Relaxed structures from a DFT study of a Si vacancy near the interface of pseudomorphic Si0.5Ge0.5 on Si(001)

They can include metastable forms and reference structures, such as a clean host or a free molecule. Learned potentials proposed many of the starting structures, and made any amorphous part.

A periodic cell (Ge60Si179, charge -4), relaxed in r2SCAN:
239
Lattice="12.174 0 0 0 12.174 0 0 0 33.1968" pbc="T T T"
Ge 7.922 0.605 0.713
Si 11.604 1.831 0.698
Si 6.685 4.275 0.694
Ge 10.358 5.48 0.695
Ge 1.845 6.682 0.745
Si 5.478 7.975 0.712
Ge 9.129 9.171 0.724
Ge 0.64 10.323 0.726
Si 4.28 11.583 0.748
Si 3.058 3.036 0.758
Ge 0.048 0.039 2.14
Si 3.673 1.222 2.138
Ge 7.27 2.465 2.134
Ge 11.021 3.641 2.132
Si 2.438 4.834 2.147
Ge 6.094 6.121 2.081
Si 4.913 9.777 2.122
Ge 9.804 7.331 2.161
Si 1.247 8.514 2.157
Si 8.501 10.974 2.151
Si 1.889 0.634 3.548
Si 5.466 1.807 3.545
Ge 4.255 5.501 3.542
Ge 3.08 9.171 3.542
Si 6.704 10.381 3.536
Ge 10.339 11.575 3.534
Ge 9.148 3.058 3.552
Si 0.654 4.273 3.558
Ge 7.918 6.743 3.56
Si 11.658 7.895 3.553
Si 6.112 0.018 4.93
Si 0.057 6.083 4.926
Si 3.681 7.34 4.947
Si 7.31 8.584 4.925
Ge 11.019 9.725 4.936
Si 2.502 11.028 4.941
Ge 9.751 1.229 5.023
Ge 1.26 2.445 4.986
Ge 4.895 3.635 4.976
Ge 8.527 4.889 5
Ge 5.507 7.951 6.344
Si 4.307 11.626 6.32
Si 7.877 0.641 6.364
Si 11.605 1.836 6.409
Si 3.081 3.072 6.412
Si 6.717 4.237 6.391
Ge 10.429 5.493 6.386
Ge 1.884 6.677 6.356
Ge 9.144 9.115 6.35
Ge 0.678 10.441 6.361
Si 0.047 0.058 7.815
Ge 3.726 1.241 7.804
Si 7.307 2.439 7.763
Si 11.022 3.639 7.77
Si 2.522 4.868 7.798
Ge 6.109 6.079 7.778
Si 9.747 7.305 7.781
Ge 1.24 8.552 7.77
Ge 4.917 9.841 7.777
Ge 8.579 11.011 7.76
Ge 9.165 3.045 9.138
Si 7.948 6.718 9.137
Si 1.868 0.642 9.186
Si 5.552 1.908 9.231
Ge 0.678 4.25 9.187
Si 4.312 5.442 9.217
Ge 11.558 7.921 9.204
Ge 3.075 9.186 9.213
Si 10.416 11.568 9.163
Ge 6.759 10.472 9.264
Ge 9.777 1.183 10.594
Si 1.344 2.433 10.602
Ge 8.483 4.905 10.554
Si 0.049 6.085 10.581
Ge 3.684 7.281 10.599
Ge 7.336 8.52 10.581
Si 10.95 9.772 10.576
Si 2.47 11.038 10.576
Si 4.984 3.687 10.655
Ge 6.267 0.205 10.757
Ge 10.383 5.463 11.939
Ge 11.661 1.843 11.968
Si 3.138 3.068 11.987
Si 1.836 6.638 11.974
Si 5.507 7.894 11.983
Si 9.148 9.19 11.974
Ge 0.631 10.39 11.953
Ge 4.295 11.667 11.995
Ge 6.865 4.058 12.189
Si 8.107 0.864 12.283
Ge 1.22 8.482 13.341
Ge 4.918 9.746 13.347
Si 0.039 0.011 13.393
Si 3.836 1.336 13.42
Ge 10.659 3.537 13.404
Si 2.359 4.818 13.37
Ge 6.032 6.046 13.372
Ge 9.667 7.31 13.354
Si 8.612 11.007 13.353
Si 8.289 2.704 14.144
Ge 1.922 0.651 14.728
Si 0.466 4.205 14.688
Ge 5.797 1.944 14.789
Si 4.176 5.424 14.779
Si 7.86 6.626 14.779
Ge 11.522 7.925 14.785
Ge 3.074 9.078 14.782
Ge 6.768 10.406 14.772
Si 10.394 11.559 14.773
Ge 9.547 1.302 15.949
Si 8.381 4.644 15.926
Ge 12.119 6.011 16.148
Si 6.071 0.022 16.199
Ge 1.151 2.457 16.155
Si 4.824 3.642 16.174
Si 3.625 7.227 16.174
Ge 7.304 8.481 16.164
Si 10.94 9.766 16.172
Ge 2.436 10.951 16.185
Si 11.42 1.811 17.447
Si 10.186 5.347 17.4
Si 7.898 0.567 17.539
Si 3.014 3.046 17.537
Si 6.659 4.268 17.498
Si 1.795 6.664 17.539
Si 5.434 7.877 17.54
Si 9.137 9.118 17.548
Si 0.566 10.34 17.548
Si 4.275 11.557 17.559
Si 10.886 3.623 18.849
Si 9.702 7.219 18.821
Si 12.101 0.015 18.854
Si 3.621 1.213 18.895
Si 7.269 2.422 18.861
Si 2.406 4.854 18.91
Si 6.065 6.064 18.9
Si 1.182 8.499 18.889
Si 4.844 9.711 18.901
Si 8.498 10.932 18.911
Si 1.772 0.603 20.227
Si 5.455 1.822 20.248
Si 9.086 3.023 20.244
Si 0.55 4.241 20.226
Si 7.894 6.682 20.245
Si 11.519 7.857 20.22
Si 4.238 5.464 20.265
Si 3.01 9.112 20.255
Si 6.672 10.319 20.265
Si 10.32 11.549 20.261
Si 9.707 1.205 21.617
Si 1.178 2.425 21.601
Si 4.848 3.638 21.624
Si 8.498 4.854 21.612
Si 12.144 6.061 21.61
Si 3.627 7.291 21.622
Si 7.288 8.499 21.624
Si 10.928 9.702 21.594
Si 2.396 10.951 21.6
Si 6.06 12.162 21.609
Si 7.885 0.595 22.98
Si 11.536 1.815 22.977
Si 3.01 3.033 22.969
Si 6.676 4.251 22.983
Si 10.322 5.464 22.981
Si 1.799 6.679 22.976
Si 5.458 7.898 22.982
Si 9.113 9.116 22.982
Si 0.578 10.324 22.965
Si 4.23 11.556 22.967
Si 3.628 1.209 24.334
Si 7.287 2.425 24.345
Si 10.939 3.642 24.346
Si 2.415 4.857 24.341
Si 6.07 6.076 24.349
Si 9.724 7.293 24.348
Si 1.198 8.509 24.339
Si 4.851 9.733 24.336
Si 8.505 10.946 24.343
Si 12.15 12.157 24.333
Si 1.806 0.6 25.7
Si 5.458 1.818 25.703
Si 9.116 3.034 25.712
Si 0.593 4.256 25.71
Si 4.243 5.466 25.708
Si 7.899 6.687 25.713
Si 11.551 7.908 25.712
Si 3.028 9.123 25.701
Si 6.679 10.339 25.706
Si 10.331 11.559 25.71
Si 9.732 1.212 27.077
Si 1.209 2.431 27.069
Si 4.861 3.644 27.073
Si 8.513 4.862 27.077
Si 12.166 6.085 27.077
Si 3.641 7.299 27.067
Si 7.295 8.517 27.075
Si 10.947 9.737 27.077
Si 2.426 10.953 27.064
Si 6.077 12.169 27.068
Si 7.902 0.606 28.436
Si 11.563 1.826 28.438
Si 3.037 3.042 28.437
Si 6.689 4.252 28.441
Si 10.342 5.475 28.44
Si 1.821 6.699 28.44
Si 5.468 7.904 28.433
Si 9.121 9.13 28.442
Si 0.606 10.353 28.434
Si 4.252 11.563 28.432
Si 0.014 0.007 29.805
Si 3.652 1.217 29.801
Si 7.3 2.428 29.809
Si 10.962 3.652 29.807
Si 2.44 4.874 29.804
Si 6.081 6.081 29.803
Si 9.733 7.303 29.805
Si 1.221 8.533 29.802
Si 4.868 9.735 29.791
Si 8.52 10.962 29.806
Si 1.841 0.612 31.183
Si 5.47 1.83 31.176
Si 9.135 3.04 31.168
Si 0.622 4.259 31.169
Si 4.263 5.482 31.182
Si 7.904 6.698 31.17
Si 11.566 7.922 31.158
Si 3.053 9.138 31.17
Si 6.687 10.352 31.161
Si 10.36 11.577 31.16
Si 9.78 1.228 32.533
Si 1.249 2.446 32.549
Si 8.498 4.86 32.521
Si 0.017 6.098 32.505
Si 3.68 7.324 32.539
Si 7.288 8.529 32.526
Si 10.967 9.753 32.512
Si 2.484 10.966 32.544
Si 6.067 12.17 32.528
Si 4.857 3.651 32.553

A periodic cell (Ge60Si179, charge -4), relaxed in r2SCAN:
239
Lattice="12.174 0 0 0 12.174 0 0 0 33.1968" pbc="T T T"
Ge 7.911 0.587 0.706
Si 11.588 1.814 0.685
Si 3.045 3.012 0.737
Si 6.676 4.257 0.683
Ge 10.349 5.462 0.681
Ge 1.837 6.664 0.727
Si 5.472 7.954 0.7
Ge 9.122 9.153 0.72
Ge 0.629 10.304 0.717
Si 4.271 11.565 0.738
Ge 0.023 0.017 2.122
Si 3.654 1.2 2.121
Ge 7.25 2.445 2.123
Ge 10.999 3.62 2.118
Si 2.415 4.803 2.116
Ge 6.078 6.096 2.068
Ge 9.788 7.303 2.149
Si 1.229 8.485 2.14
Si 4.9 9.752 2.103
Si 8.483 10.952 2.143
Si 1.862 0.613 3.519
Si 5.445 1.781 3.53
Ge 9.127 3.034 3.538
Si 0.635 4.253 3.533
Ge 4.229 5.449 3.505
Ge 7.902 6.712 3.546
Si 11.641 7.858 3.538
Ge 3.068 9.133 3.512
Si 6.685 10.349 3.524
Ge 10.322 11.546 3.523
Si 0.025 6.043 4.918
Si 3.639 7.276 4.896
Si 7.283 8.545 4.908
Ge 10.994 9.682 4.914
Si 2.476 10.996 4.888
Si 6.086 12.162 4.908
Ge 9.731 1.204 5.003
Ge 1.242 2.429 4.957
Ge 4.866 3.602 4.964
Ge 8.497 4.857 4.99
Si 7.856 0.605 6.336
Ge 1.855 6.635 6.335
Ge 5.462 7.859 6.279
Ge 9.122 9.065 6.333
Ge 0.671 10.391 6.313
Si 4.259 11.599 6.272
Si 11.589 1.825 6.373
Si 3.051 3.042 6.403
Si 6.687 4.2 6.38
Ge 10.395 5.449 6.382
Ge 4.796 9.739 7.642
Si 0.066 0.034 7.726
Si 7.278 2.395 7.743
Ge 1.196 8.505 7.746
Ge 8.551 10.969 7.72
Ge 3.703 1.204 7.786
Si 10.983 3.595 7.775
Si 2.482 4.836 7.792
Ge 6.074 6.032 7.774
Si 9.706 7.252 7.782
Si 10.454 11.549 9.05
Ge 9.115 2.995 9.148
Si 7.921 6.63 9.149
Ge 6.637 10.308 9.059
Si 1.835 0.619 9.163
Si 5.534 1.85 9.21
Ge 0.629 4.237 9.186
Si 4.275 5.394 9.212
Ge 11.518 7.89 9.19
Ge 3.021 9.139 9.192
Ge 9.759 1.083 10.535
Ge 7.293 8.485 10.506
Si 10.913 9.783 10.503
Si 2.396 10.999 10.549
Si 1.282 2.412 10.586
Si 4.953 3.632 10.64
Ge 8.412 4.817 10.614
Si 0.014 6.079 10.592
Ge 3.675 7.256 10.599
Ge 6.152 12.135 10.561
Si 8.98 9.556 11.813
Si 8.196 11.965 11.82
Ge 10.289 5.61 11.95
Ge 0.545 10.415 11.945
Ge 4.227 11.588 11.948
Ge 11.585 1.851 11.957
Si 3.09 3.033 11.963
Si 1.817 6.649 11.978
Si 5.52 7.868 11.981
Ge 6.8 3.85 12.23
Ge 6.097 5.979 13.329
Ge 9.59 7.602 13.301
Ge 1.215 8.525 13.335
Si 12.084 0.034 13.42
Si 3.7 1.247 13.372
Ge 10.881 3.702 13.407
Si 2.442 4.84 13.359
Ge 4.968 9.753 13.356
Si 8.071 0.521 14.005
Ge 1.827 0.625 14.719
Ge 5.67 1.716 14.684
Si 9.032 2.839 14.675
Si 0.608 4.29 14.73
Si 7.882 6.707 14.741
Si 4.255 5.434 14.763
Ge 11.487 8.044 14.768
Ge 3.097 9.096 14.774
Ge 6.802 10.587 14.774
Si 10.219 11.765 14.801
Si 8.499 4.786 16.013
Si 4.943 3.598 16.077
Ge 12.148 6.115 16.134
Ge 7.313 8.575 16.129
Si 10.859 9.896 16.14
Ge 1.238 2.489 16.178
Si 3.663 7.24 16.16
Ge 2.431 10.962 16.196
Si 5.967 0.004 16.325
Ge 9.857 1.349 16.356
Si 3.132 3.067 17.508
Si 6.71 4.277 17.474
Si 10.287 5.43 17.471
Si 1.831 6.716 17.534
Si 5.456 7.931 17.524
Si 0.538 10.384 17.531
Si 7.885 0.626 17.575
Si 9.135 9.163 17.553
Si 11.674 1.896 17.71
Si 4.211 11.564 17.672
Si 3.634 1.258 18.948
Si 7.304 2.472 18.899
Si 2.455 4.88 18.882
Si 6.097 6.096 18.865
Si 9.735 7.288 18.855
Si 1.193 8.544 18.882
Si 4.841 9.712 18.945
Si 8.508 10.975 18.925
Si 0.03 0.007 18.97
Si 10.968 3.722 18.959
Si 4.274 5.494 20.248
Si 7.915 6.706 20.241
Si 11.555 7.902 20.244
Si 1.837 0.628 20.324
Si 5.485 1.857 20.276
Si 9.127 3.066 20.277
Si 0.635 4.308 20.287
Si 3.012 9.124 20.286
Si 6.686 10.345 20.279
Si 10.341 11.578 20.286
Si 6.085 0.013 21.627
Si 9.734 1.235 21.639
Si 1.204 2.462 21.65
Si 4.868 3.676 21.634
Si 8.52 4.892 21.629
Si 0.015 6.116 21.648
Si 3.644 7.301 21.634
Si 7.307 8.52 21.628
Si 10.953 9.733 21.619
Si 2.446 10.96 21.655
Si 7.91 0.616 22.994
Si 11.556 1.843 23.005
Si 3.043 3.061 22.998
Si 6.696 4.278 22.995
Si 10.351 5.492 22.992
Si 1.833 6.707 23.014
Si 5.478 7.915 22.989
Si 9.133 9.13 22.992
Si 0.604 10.349 22.992
Si 4.272 11.572 23.005
Si 12.17 0.005 24.352
Si 3.652 1.227 24.354
Si 7.302 2.444 24.353
Si 10.95 3.667 24.363
Si 2.432 4.875 24.368
Si 6.085 6.096 24.361
Si 9.742 7.31 24.36
Si 1.222 8.534 24.365
Si 4.88 9.74 24.356
Si 8.523 10.959 24.352
Si 1.825 0.615 25.713
Si 5.479 1.832 25.716
Si 9.127 3.047 25.721
Si 0.605 4.267 25.725
Si 4.262 5.482 25.723
Si 7.916 6.699 25.722
Si 11.569 7.918 25.722
Si 3.051 9.14 25.719
Si 6.703 10.347 25.719
Si 10.347 11.568 25.718
Si 6.088 0.001 27.075
Si 9.739 1.219 27.081
Si 1.216 2.438 27.081
Si 4.872 3.653 27.082
Si 8.52 4.869 27.084
Si 0 6.093 27.087
Si 3.651 7.309 27.08
Si 7.308 8.522 27.084
Si 10.957 9.743 27.083
Si 2.44 10.965 27.078
Si 7.911 0.607 28.439
Si 11.568 1.825 28.442
Si 3.045 3.044 28.442
Si 6.697 4.255 28.446
Si 10.348 5.476 28.444
Si 1.829 6.702 28.447
Si 5.479 7.908 28.439
Si 9.132 9.132 28.447
Si 0.615 10.354 28.437
Si 4.264 11.568 28.44
Si 0.011 0.001 29.804
Si 3.652 1.216 29.803
Si 7.3 2.425 29.809
Si 10.96 3.648 29.806
Si 2.441 4.872 29.803
Si 6.083 6.08 29.804
Si 9.734 7.299 29.805
Si 1.221 8.532 29.803
Si 4.871 9.734 29.793
Si 8.521 10.959 29.807
Si 1.837 0.6 31.176
Si 5.47 1.823 31.173
Si 9.132 3.031 31.164
Si 0.621 4.249 31.162
Si 4.263 5.474 31.177
Si 7.904 6.691 31.168
Si 11.565 7.914 31.154
Si 3.054 9.131 31.165
Si 6.689 10.345 31.161
Si 10.358 11.568 31.158
Si 9.767 1.215 32.526
Si 1.236 2.428 32.537
Si 4.85 3.64 32.545
Si 8.489 4.847 32.513
Si 0.009 6.084 32.495
Si 3.674 7.312 32.529
Si 7.285 8.517 32.522
Si 10.958 9.74 32.507
Si 2.474 10.953 32.539
Si 6.059 12.158 32.523

A periodic cell (Ge60Si179, charge -3, net moment 1 μB), relaxed in r2SCAN:
239
Lattice="12.174 0 0 0 12.174 0 0 0 33.1968" pbc="T T T"
Ge 7.922 0.606 0.713
Si 11.604 1.831 0.7
Si 6.686 4.276 0.695
Ge 10.358 5.481 0.696
Ge 1.846 6.683 0.744
Si 5.478 7.974 0.712
Ge 9.13 9.171 0.726
Ge 0.639 10.323 0.726
Si 4.28 11.583 0.748
Si 3.059 3.037 0.758
Ge 0.048 0.038 2.141
Si 3.674 1.222 2.138
Ge 7.272 2.466 2.135
Ge 11.021 3.641 2.132
Si 2.439 4.835 2.147
Ge 6.095 6.122 2.082
Si 4.912 9.777 2.122
Ge 9.806 7.33 2.162
Si 1.248 8.514 2.156
Si 8.501 10.975 2.15
Si 1.89 0.633 3.548
Si 5.467 1.808 3.545
Ge 4.256 5.501 3.543
Ge 3.08 9.171 3.541
Si 6.704 10.381 3.536
Ge 10.339 11.575 3.534
Ge 9.149 3.058 3.552
Si 0.655 4.274 3.558
Ge 7.919 6.744 3.56
Si 11.659 7.895 3.553
Si 6.112 0.019 4.93
Si 0.06 6.084 4.928
Si 3.682 7.341 4.947
Si 7.31 8.585 4.926
Ge 11.019 9.725 4.936
Si 2.503 11.028 4.942
Ge 9.753 1.229 5.023
Ge 1.261 2.446 4.985
Ge 4.896 3.636 4.976
Ge 8.527 4.89 5
Ge 5.507 7.952 6.344
Si 4.308 11.626 6.321
Si 7.878 0.641 6.364
Si 11.606 1.836 6.409
Si 3.082 3.072 6.412
Si 6.717 4.238 6.391
Ge 10.429 5.493 6.385
Ge 1.887 6.677 6.358
Ge 9.145 9.115 6.35
Ge 0.677 10.442 6.36
Si 0.047 0.059 7.816
Ge 3.726 1.242 7.805
Si 7.308 2.44 7.764
Si 11.022 3.639 7.77
Si 2.524 4.867 7.801
Ge 6.11 6.08 7.778
Si 9.749 7.305 7.78
Ge 1.24 8.553 7.769
Ge 4.918 9.841 7.778
Ge 8.58 11.011 7.759
Ge 9.165 3.044 9.138
Si 7.948 6.72 9.136
Si 1.869 0.641 9.187
Si 5.553 1.908 9.232
Ge 0.678 4.25 9.187
Si 4.316 5.442 9.22
Ge 11.559 7.921 9.203
Ge 3.075 9.186 9.213
Si 10.415 11.569 9.164
Ge 6.761 10.472 9.263
Ge 9.778 1.183 10.595
Si 1.344 2.433 10.603
Ge 8.486 4.906 10.552
Si 0.051 6.086 10.579
Ge 3.684 7.281 10.598
Ge 7.337 8.521 10.581
Si 10.951 9.772 10.576
Si 2.47 11.038 10.577
Si 4.986 3.684 10.659
Ge 6.266 0.205 10.757
Ge 10.384 5.465 11.938
Ge 11.661 1.843 11.97
Si 3.138 3.067 11.988
Si 1.836 6.638 11.973
Si 5.507 7.895 11.982
Si 9.148 9.19 11.973
Ge 0.631 10.39 11.954
Ge 4.296 11.666 11.995
Ge 6.869 4.064 12.19
Si 8.107 0.861 12.284
Ge 1.219 8.482 13.342
Ge 4.918 9.746 13.348
Si 0.04 0.011 13.394
Si 3.837 1.335 13.419
Ge 10.656 3.538 13.403
Si 2.357 4.818 13.37
Ge 6.031 6.049 13.373
Ge 9.666 7.311 13.354
Si 8.613 11.006 13.354
Si 8.282 2.704 14.136
Ge 1.922 0.651 14.729
Si 0.464 4.204 14.689
Ge 5.797 1.942 14.789
Si 4.174 5.424 14.778
Si 7.86 6.628 14.78
Ge 11.521 7.925 14.784
Ge 3.073 9.078 14.782
Ge 6.768 10.405 14.772
Si 10.395 11.558 14.774
Ge 9.543 1.302 15.945
Si 8.379 4.644 15.921
Ge 12.117 6.011 16.148
Si 6.071 0.021 16.2
Ge 1.15 2.456 16.155
Si 4.824 3.641 16.173
Si 3.624 7.227 16.174
Ge 7.302 8.482 16.166
Si 10.94 9.764 16.173
Ge 2.435 10.95 16.185
Si 11.417 1.812 17.444
Si 10.185 5.345 17.399
Si 7.898 0.566 17.54
Si 3.014 3.045 17.537
Si 6.659 4.268 17.497
Si 1.793 6.664 17.538
Si 5.433 7.877 17.54
Si 9.137 9.117 17.548
Si 0.566 10.339 17.549
Si 4.274 11.556 17.56
Si 10.885 3.622 18.849
Si 9.7 7.218 18.821
Si 12.098 0.016 18.851
Si 3.62 1.212 18.895
Si 7.268 2.422 18.861
Si 2.406 4.853 18.91
Si 6.066 6.064 18.899
Si 1.182 8.498 18.89
Si 4.843 9.711 18.902
Si 8.499 10.931 18.912
Si 1.77 0.604 20.225
Si 5.455 1.821 20.248
Si 9.085 3.023 20.244
Si 0.55 4.24 20.226
Si 7.893 6.681 20.246
Si 11.518 7.856 20.218
Si 4.237 5.463 20.264
Si 3.009 9.111 20.256
Si 6.672 10.318 20.264
Si 10.32 11.548 20.261
Si 9.706 1.205 21.616
Si 1.177 2.424 21.601
Si 4.847 3.638 21.624
Si 8.497 4.854 21.612
Si 12.143 6.061 21.609
Si 3.628 7.29 21.622
Si 7.288 8.499 21.625
Si 10.928 9.701 21.593
Si 2.393 10.951 21.599
Si 6.06 12.161 21.609
Si 7.885 0.595 22.98
Si 11.536 1.815 22.977
Si 3.01 3.032 22.969
Si 6.675 4.251 22.983
Si 10.322 5.463 22.98
Si 1.798 6.678 22.976
Si 5.458 7.897 22.983
Si 9.113 9.116 22.982
Si 0.578 10.323 22.965
Si 4.228 11.557 22.965
Si 3.628 1.209 24.335
Si 7.287 2.425 24.345
Si 10.939 3.642 24.346
Si 2.415 4.857 24.341
Si 9.724 7.292 24.348
Si 1.198 8.509 24.339
Si 4.85 9.733 24.335
Si 8.505 10.946 24.344
Si 12.15 12.157 24.333
Si 6.07 6.076 24.35
Si 1.806 0.6 25.699
Si 5.458 1.818 25.702
Si 9.115 3.034 25.712
Si 0.592 4.256 25.71
Si 4.243 5.466 25.708
Si 7.9 6.687 25.713
Si 11.551 7.907 25.712
Si 3.028 9.122 25.701
Si 6.678 10.339 25.704
Si 10.331 11.558 25.71
Si 9.732 1.212 27.078
Si 1.209 2.43 27.069
Si 4.861 3.644 27.073
Si 8.514 4.862 27.078
Si 12.166 6.085 27.078
Si 3.641 7.299 27.067
Si 7.294 8.517 27.073
Si 10.947 9.737 27.077
Si 2.426 10.953 27.064
Si 6.076 12.169 27.068
Si 7.902 0.606 28.436
Si 11.563 1.826 28.439
Si 3.037 3.041 28.437
Si 6.689 4.252 28.441
Si 10.342 5.475 28.442
Si 1.821 6.699 28.44
Si 5.468 7.904 28.432
Si 9.12 9.131 28.441
Si 0.606 10.352 28.434
Si 4.252 11.563 28.432
Si 0.014 0.006 29.805
Si 3.652 1.217 29.801
Si 7.301 2.429 29.81
Si 10.962 3.652 29.808
Si 2.441 4.874 29.803
Si 6.082 6.082 29.803
Si 9.732 7.304 29.805
Si 1.221 8.533 29.803
Si 4.869 9.735 29.791
Si 8.52 10.963 29.806
Si 1.841 0.611 31.183
Si 5.469 1.83 31.176
Si 9.135 3.04 31.168
Si 0.623 4.26 31.169
Si 4.263 5.482 31.181
Si 7.903 6.698 31.169
Si 11.566 7.922 31.158
Si 3.053 9.137 31.169
Si 6.687 10.352 31.161
Si 10.36 11.577 31.16
Si 9.78 1.228 32.534
Si 1.25 2.445 32.55
Si 8.498 4.861 32.522
Si 0.018 6.098 32.505
Si 3.68 7.325 32.538
Si 7.289 8.529 32.527
Si 10.967 9.754 32.514
Si 2.483 10.965 32.544
Si 6.067 12.17 32.529
Si 4.858 3.653 32.553
